Relaxed crystal structures

LiNiH3 (Cmcm), relaxed in r2SCAN:
{"group": "Cmcm", "cell": {"a": 2.557, "b": 8.45, "c": 6.212}, "sites": [["Li", "4c", 0, 0.2721, 0.25], ["Ni", "4a", 0, 0, 0], ["H", "4c", 0, 0.9417, 0.25], ["H", "8f", 0, 0.6193, 0.4594]]}

LiNiH3 (Cmmm), relaxed in r2SCAN:
{"group": "Cmmm", "cell": {"a": 4.674, "b": 4.981, "c": 3.132}, "sites": [["Ni", "2a", 0, 0, 0], ["Li", "2c", 0.5, 0, 0.5], ["H", "2d", 0, 0, 0.5], ["H", "4i", 0, 0.3028, 0]]}
